Relaxed structures: amorphous Fe71P17Nb12

A learned potential made each cell by melting and quenching, and DFT then relaxed it at 0 K.

A cell of the glass, with its volume free (Fe69Nb12P16), relaxed in r2SCAN:
97
Lattice="10.6947 0 0 0 10.6947 0 0 0 10.6947" pbc="T T T"
P 6.132 3.933 0.117
Fe 6.634 6.158 0.432
Fe 0.236 6.443 0.738
Fe 0.515 2.495 0.939
Fe 7.357 0.491 1.053
P 8.938 9.597 1.051
Nb 3.409 9.398 1.182
P 2.412 5.854 1.411
Fe 3.131 1.298 1.453
Fe 5.685 2.156 1.515
Fe 2.812 3.582 1.46
Nb 8.181 3.601 1.493
Fe 6.207 8.865 1.815
Fe 9.578 0.999 1.932
Nb 8.707 7.192 1.891
P 1.121 0.438 2.069
Fe 5.067 4.468 2.122
Fe 0.19 9.023 2.079
Fe 0.182 4.47 2.183
Fe 4.562 6.939 2.158
Fe 2.24 7.74 2.511
Fe 5.043 0.246 2.763
P 6.805 5.756 2.776
Fe 7.318 1.593 3.225
Fe 8.177 9.843 3.173
Fe 0.293 6.535 3.282
Fe 1.406 2.354 3.439
Fe 4.192 2.552 3.54
Fe 2.418 10.057 3.583
Fe 9.517 2.862 3.668
Nb 2.746 4.868 3.72
Fe 8.884 5.434 3.903
Fe 4.593 8.808 3.913
Fe 10.248 0.286 4.136
Fe 6.867 3.791 4.134
Fe 6.866 7.66 4.068
P 0.899 8.46 4.343
Fe 9.328 8.255 4.537
Fe 4.97 6.035 4.577
Fe 6.472 10.357 4.711
Fe 0.539 4.322 4.778
Fe 2.826 7.325 4.77
Fe 3.999 0.805 5.213
P 5.996 1.896 5.202
P 1.679 0.764 5.259
Fe 8.354 1.621 5.469
Fe 2.441 2.917 5.762
Fe 4.67 3.685 5.808
P 8.722 10.062 5.813
Fe 9.038 4.068 5.876
Fe 0.024 2.184 5.987
Fe 6.77 5.256 6.043
Nb 0.075 6.483 5.969
Fe 2.83 9.492 5.966
P 8.291 6.787 6.06
Fe 0.331 9.688 6.153
Fe 2.577 5.474 6.281
Fe 6.798 8.577 6.28
Fe 4.519 7.717 6.62
P 5.03 9.957 6.678
Fe 6.9 3.061 6.991
P 4.739 5.564 7.026
Fe 1.848 7.693 7.245
Fe 7.364 0.399 7.349
Fe 0.65 4.153 7.563
Fe 9.79 0.481 7.749
Nb 1.871 0.819 7.707
Nb 4.611 1.501 7.827
Fe 9.079 5.436 7.82
Fe 9.002 2.813 7.93
Nb 9.038 8.401 7.877
Fe 3.19 3.913 8.065
Nb 6.645 6.731 8.378
P 0.742 9.176 8.429
Fe 5.529 4.218 8.617
Fe 3.363 6.438 8.624
Fe 6.176 9.463 8.641
Nb 3.449 9.279 8.711
Fe 0.432 6.512 8.806
P 0.165 2.199 8.931
Nb 6.819 1.833 9.491
Fe 7.849 4.379 9.454
Fe 8.486 10.434 9.65
Fe 2.093 2.62 9.769
P 3.297 0.706 9.943
P 8.865 6.492 9.93
Fe 10.202 4.323 10.051
Fe 1.884 4.925 10.099
Fe 9.163 1.989 10.341
Fe 4.276 2.805 10.303
Fe 1.999 7.752 10.331
Fe 10.154 8.422 10.299
Nb 0.79 0.04 10.378
Fe 4.97 7.851 10.375
Fe 7.445 8.396 10.368
Fe 4.267 5.447 10.612
Fe 5.331 10.577 10.669

A cell of the glass, with its volume free (Fe73Nb12P18), relaxed in r2SCAN:
103
Lattice="10.9197 0 0 0 10.9197 0 0 0 10.9197" pbc="T T T"
Fe 7.964 4.582 0.002
P 0.497 10.829 0.09
Fe 1.844 9.04 0.19
Fe 5.645 5.657 0.3
Fe 9.261 10.008 0.336
Fe 5.466 1.067 0.432
Fe 1.469 2.123 0.414
P 5.818 8.269 0.848
Fe 3.875 3.024 0.933
Fe 3.1 0.269 1.025
P 3.3 5.64 0.963
Fe 7.967 7.205 0.962
Fe 9.921 1.215 1.212
Fe 1.287 6.918 1.229
Fe 6.4 3.151 1.334
Fe 3.67 7.989 1.405
Fe 9.92 5.551 1.518
P 8.738 3.176 1.785
Fe 1.489 4.439 1.825
Fe 10.252 8.21 1.931
Fe 5.078 10.057 2.022
Fe 0.857 0.088 2.379
Nb 7.357 0.9 2.424
Fe 4.924 4.77 2.397
Fe 7.411 5.035 2.395
Fe 0.008 2.826 2.606
Fe 7.32 9.121 2.555
P 9.45 10.295 2.619
Fe 4.687 1.652 2.696
Fe 5.838 7.115 2.728
Fe 2.261 2.03 2.757
Fe 1.923 8.774 2.864
P 3.187 10.879 3.398
Fe 8.364 6.842 3.461
Nb 3.047 6.227 3.563
P 3.582 3.606 3.684
Fe 9.679 4.459 3.823
Fe 9.726 1.232 3.934
Nb 0.187 6.607 3.865
Fe 4.279 8.584 4.007
Fe 1.471 3.996 4.289
Fe 0.096 9.636 4.329
Nb 5.961 3.128 4.386
Fe 8.442 10.177 4.627
Nb 5.566 10.868 4.604
P 7.628 4.866 4.67
Fe 1.214 1.097 4.83
P 7.635 1.376 5.011
P 9.408 8.153 5.017
Nb 5.676 6.253 5.07
Fe 7.022 8.357 5.085
Fe 3.537 1.826 5.322
P 10.675 2.819 5.271
Fe 2.032 8.153 5.346
Fe 2.895 10.29 5.529
P 1.8 5.855 5.745
Fe 3.876 4.443 5.887
Fe 8.535 3.24 5.986
Fe 8.723 6.198 6.064
Fe 10.752 4.931 6.281
Fe 4.988 8.892 6.261
P 0.842 9.811 6.535
Nb 9.835 0.556 6.573
Fe 1.728 3.267 6.564
Fe 3.615 6.936 6.648
Fe 0.029 7.438 6.671
Fe 7.182 10.802 6.731
Fe 5.958 2.03 6.767
Fe 6.53 4.404 6.978
Fe 8.668 8.783 7.133
Fe 1.652 0.893 7.388
Fe 6.792 7.086 7.416
Nb 4.258 0.132 7.524
Fe 10.456 2.765 7.661
Fe 3.927 2.965 7.723
Fe 2.34 5.207 7.951
Fe 2.493 8.946 8.019
Fe 8.773 4.746 8.077
Fe 8.168 2.263 8.296
Fe 4.819 5.602 8.266
P 4.611 8.097 8.388
Fe 6.467 9.406 8.358
P 0.091 4.777 8.532
Nb 10.801 9.425 8.859
Fe 8.455 10.83 8.875
Fe 6.146 0.799 9.023
Fe 1.631 2.846 9.009
P 6.974 5.505 9.13
Fe 10.483 1.176 9.396
Fe 2.138 0.061 9.506
Nb 5.881 3.294 9.597
P 1.151 7.471 9.618
P 8.393 8.648 9.592
Fe 3.726 1.674 9.779
Fe 6.297 7.532 9.805
Fe 3.464 4.29 9.905
Nb 9.751 6.561 9.86
Fe 3.351 6.951 9.954
Fe 4.4 9.818 10.188
Fe 1.317 5.201 10.405
Nb 10.187 3.46 10.537
Fe 7.931 1.643 10.703
Fe 6.903 10.078 10.907

A cell of the glass, with its volume free (Fe69Nb12P16), relaxed in r2SCAN:
97
Lattice="10.6973 0 0 0 10.6973 0 0 0 10.6973" pbc="T T T"
Fe 8.176 1.091 0.041
Fe 0.456 8.75 0.036
Fe 4.45 9.306 0.057
Fe 7.332 6.313 0.209
Fe 6.06 2.443 0.283
P 1.338 0.805 0.371
Fe 2.711 7.592 0.495
Fe 10.292 2.377 0.593
Fe 1.873 3.195 0.554
Fe 3.721 1.367 0.85
Fe 10.049 4.821 0.92
P 0.682 6.706 1.049
Fe 5.906 0.251 1.116
Fe 4.199 3.97 1.096
Fe 4.852 6.444 1.345
Fe 2.391 9.843 1.476
Fe 6.632 4.514 1.669
Fe 6.427 8.386 1.832
Fe 2.284 5.228 1.866
Nb 8.998 7.582 1.889
P 7.936 10.283 1.915
Nb 10.347 10.557 2.009
P 4.196 8.815 2.253
Nb 8.126 2.188 2.427
Fe 1.705 1.331 2.527
Fe 5.466 2.506 2.641
Fe 0.66 8.35 2.632
Fe 3.122 3.116 3.08
Fe 8.84 4.908 3.057
Fe 2.74 7.213 3.139
Fe 4.09 0.695 3.154
Nb 0.445 3.409 3.201
Fe 0.298 6.052 3.172
Fe 6.775 6.258 3.421
Fe 6.198 10.329 3.408
Fe 4.515 5.11 3.482
P 7.455 8.423 3.896
P 6.708 3.897 4.03
Nb 2.391 9.721 4.131
P 2.107 5.287 4.265
Fe 8.566 10.666 4.261
Fe 10.68 1.091 4.459
Fe 9.353 7.266 4.524
Nb 4.986 8.049 4.497
P 10.589 9.447 4.497
Fe 6.737 1.479 4.696
Fe 9.054 2.973 4.839
Fe 2.365 1.619 4.869
Fe 4.724 2.724 5.11
P 4.553 0.085 5.302
Fe 10.547 5.048 5.335
Fe 8.132 5.187 5.396
Fe 0.979 7.502 5.386
Fe 5.443 5.327 5.743
Fe 3.187 6.755 5.849
Fe 2.902 4.029 5.894
Fe 7.313 7.274 5.939
Nb 6.759 9.716 6.141
Fe 7.003 3.241 6.299
Fe 1.359 10.474 6.32
Fe 8.494 1.331 6.549
Nb 0.574 2.677 6.576
Fe 9.434 9.275 6.563
Fe 3.418 9.222 6.696
Fe 5.223 7.462 7.149
Fe 5.893 1.082 7.164
Nb 9.592 6.638 7.226
Nb 3.371 1.459 7.314
P 5.09 3.474 7.417
Fe 9.058 3.957 7.425
Fe 1.499 5.655 7.386
P 10.394 0.521 7.577
Fe 0.979 8.491 7.729
Fe 3.971 5.373 7.943
Nb 6.91 5.441 7.982
P 2.187 3.656 8.299
Fe 7.455 8.112 8.331
Fe 5.268 9.468 8.464
Fe 8.021 10.628 8.479
Fe 2.986 7.601 8.574
Fe 6.971 2.492 8.701
Fe 9.41 2.133 8.875
P 9.674 8.531 8.922
Fe 1.188 1.755 9.052
Fe 0.139 4.17 9.27
Nb 2.517 10.15 9.29
Fe 0.561 6.67 9.431
P 4.903 0.761 9.533
Fe 3.948 2.913 9.51
P 9.026 5.596 9.458
Fe 5.016 6.891 9.532
Fe 10.268 0.028 9.82
Fe 5.612 4.645 10.014
Fe 2.769 5.339 10.093
P 6.419 8.405 10.299
Fe 8.208 3.684 10.464
Fe 8.423 9.262 10.623

A cell of the glass, with its volume free (Fe73Nb12P18), relaxed in r2SCAN:
103
Lattice="10.9032 0 0 0 10.9032 0 0 0 10.9032" pbc="T T T"
Fe 5.446 1.204 0.026
Fe 10.508 6.093 0.129
Nb 9.693 10.171 0.215
Fe 5.333 9.291 0.341
Nb 9.28 3.632 0.723
Fe 8.074 6.111 0.675
Fe 1.373 9.071 0.82
Fe 7.587 8.609 0.956
Fe 1.304 0.575 1.061
Fe 5.382 3.737 1.142
Fe 3.674 5.517 1.19
Fe 3.558 8.082 1.302
Nb 3.172 2.509 1.388
Fe 0.985 4.445 1.424
Fe 5.754 6.858 1.353
P 7.084 2.308 1.566
Fe 9.96 7.963 1.553
Fe 6.944 10.888 1.623
Fe 3.915 10.638 1.824
Fe 9.266 1.121 1.959
Fe 1.297 7.003 2.246
Fe 9.76 5.557 2.372
Fe 0.333 2.303 2.502
Fe 7.32 4.447 2.48
Fe 7.932 7.235 2.833
Fe 0.14 10.101 2.827
Fe 5.947 8.989 2.896
Fe 8.599 9.744 3.05
P 2.562 5.192 3.103
Fe 2.34 9.181 3.206
Fe 2.186 0.69 3.337
Fe 4.688 4.349 3.466
Nb 4.973 1.727 3.638
P 6.25 6.024 3.642
Fe 9.198 3.36 3.658
Nb 4.027 7.189 3.678
Fe 7.634 1.633 3.75
P 10.059 7.447 3.821
Fe 2.407 3.086 3.906
Fe 4.219 10.09 4.21
Nb 0.406 5.072 4.323
Fe 9.907 0.66 4.369
Fe 8.493 5.701 4.571
Fe 1.311 7.601 4.739
P 0.125 2.6 4.794
Fe 6.826 10.527 4.765
Fe 6.863 3.888 4.94
Fe 8.057 8.427 5.121
P 2.992 1.373 5.309
Fe 3.161 5.17 5.343
Fe 10.447 9.222 5.312
P 5.604 8.626 5.57
Fe 1.848 10.193 5.621
P 6.315 1.776 5.826
Fe 5.511 6.014 5.852
Fe 3.238 8.098 6.014
Fe 8.512 1.828 6.21
Fe 1.702 3.262 6.248
P 8.847 10.48 6.231
Fe 9.864 6.792 6.271
Fe 10.772 1.155 6.617
Fe 1.411 6.019 6.6
Nb 4.677 10.874 6.595
Nb 4.384 3.154 6.667
P 7.826 5.34 6.662
Nb 10.057 4.096 6.777
Fe 7.184 7.392 7.122
P 0.836 8.348 7.122
Fe 6.94 9.781 7.45
Fe 2.302 1.146 7.458
Fe 7.069 3.427 7.483
P 3.842 5.788 7.455
Fe 4.906 8.005 7.832
Nb 9.35 8.776 8.025
Fe 2.681 9.634 7.978
Fe 2.154 4.415 8.25
Fe 5.904 5.464 8.248
P 0.548 2.496 8.291
Fe 2.455 7.273 8.384
Fe 9.07 0.434 8.481
Fe 6.613 1.299 8.471
Fe 0.089 6.271 8.562
P 4.182 1.443 8.772
Fe 9.08 2.753 8.83
Nb 8.539 5.513 9.059
Fe 5.01 10.114 9.053
Nb 0.72 10.852 9.11
Fe 4.611 3.661 9.394
Fe 6.78 7.783 9.574
Fe 0.529 8.338 9.624
Fe 0.243 4.182 9.775
Fe 2.192 2.132 9.891
Fe 7.296 10.165 9.904
Fe 4.39 6.832 10
P 3.024 8.696 10.039
Fe 6.966 3.416 10.116
P 9.139 7.776 10.267
Fe 3.171 0.035 10.443
P 6.15 5.467 10.463
Fe 8.134 1.379 10.624
Fe 10.683 1.824 10.593
P 2.518 4.276 10.559
Fe 1.914 6.556 10.693
